Relaxed crystal structures

Hf2Cd (I4/mmm), relaxed in r2SCAN+rVV10:
{"group": "I4/mmm", "cell": {"a": 3.052, "c": 13.703}, "sites": [["Hf", "4e", 0, 0, 0.3285], ["Cd", "2a", 0, 0, 0]]}

Hf2Hg (I4/mmm), relaxed in r2SCAN+rVV10:
{"group": "I4/mmm", "cell": {"a": 3.331, "c": 11.482}, "sites": [["Hf", "4e", 0, 0, 0.3349], ["Hg", "2a", 0, 0, 0]]}

Hf2Cd (I4/mmm), no spin, relaxed in r2SCAN+rVV10:
{"group": "I4/mmm", "cell": {"a": 3.287, "c": 11.862}, "sites": [["Hf", "4e", 0, 0, 0.3332], ["Cd", "2a", 0, 0, 0]]}

MgHf2 (P-3m1), relaxed in r2SCAN+rVV10:
{"group": "P-3m1", "cell": {"a": 3.179, "c": 15.306}, "sites": [["Mg", "2d", "1/3", "2/3", 0.0849], ["Hf", "2d", "1/3", "2/3", 0.744], ["Hf", "2d", "1/3", "2/3", 0.4143]]}

Hf2Pb (P4/nmm), relaxed in r2SCAN+rVV10:
{"group": "P4/nmm", "origin": 2, "cell": {"a": 3.2, "c": 14.409}, "sites": [["Pb", "2c", 0.25, 0.25, 0.1083], ["Hf", "2c", 0.25, 0.25, 0.7246], ["Hf", "2c", 0.25, 0.25, 0.4208]]}

Hf2Tl (P4/nmm), relaxed in r2SCAN+rVV10:
{"group": "P4/nmm", "origin": 2, "cell": {"a": 3.166, "c": 13.811}, "sites": [["Tl", "2c", 0.25, 0.25, 0.0927], ["Hf", "2c", 0.25, 0.25, 0.7355], ["Hf", "2c", 0.25, 0.25, 0.419]]}

Hf2Te (C2/m), relaxed in r2SCAN+rVV10:
{"group": "C2/m", "cell": {"a": 15.17, "b": 3.727, "c": 9.791, "beta": 93.14}, "sites": [["Hf", "4i", 0.9288, 0, 0.1141], ["Hf", "4i", 0.6005, 0, 0.1265], ["Hf", "4i", 0.2705, 0, 0.1101], ["Hf", "4i", 0.4152, 0, 0.3982], ["Te", "4i", 0.0606, 0, 0.3567], ["Te", "4i", 0.7727, 0, 0.3352]]}

LiHf2 (P-3m1), relaxed in r2SCAN+rVV10:
{"group": "P-3m1", "cell": {"a": 3.172, "c": 45.316}, "sites": [["Li", "2d", "1/3", "2/3", 0.027], ["Li", "2d", "1/3", "2/3", 0.9186], ["Li", "2d", "1/3", "2/3", 0.1383], ["Hf", "2d", "1/3", "2/3", 0.8048], ["Hf", "2d", "1/3", "2/3", 0.2487], ["Hf", "2d", "1/3", "2/3", 0.6944], ["Hf", "2d", "1/3", "2/3", 0.3608], ["Hf", "2d", "1/3", "2/3", 0.5834], ["Hf", "2d", "1/3", "2/3", 0.4722]]}

Hf2Bi (C2/m), relaxed in r2SCAN+rVV10:
{"group": "C2/m", "cell": {"a": 14.904, "b": 3.93, "c": 10.143, "beta": 86.25}, "sites": [["Hf", "4i", 0.2317, 0, 0.1078], ["Hf", "4i", 0.7055, 0, 0.3681], ["Hf", "4i", 0.5731, 0, 0.0998], ["Hf", "4i", 0.8988, 0, 0.124], ["Bi", "4i", 0.0625, 0, 0.3271], ["Bi", "4i", 0.3559, 0, 0.3504]]}
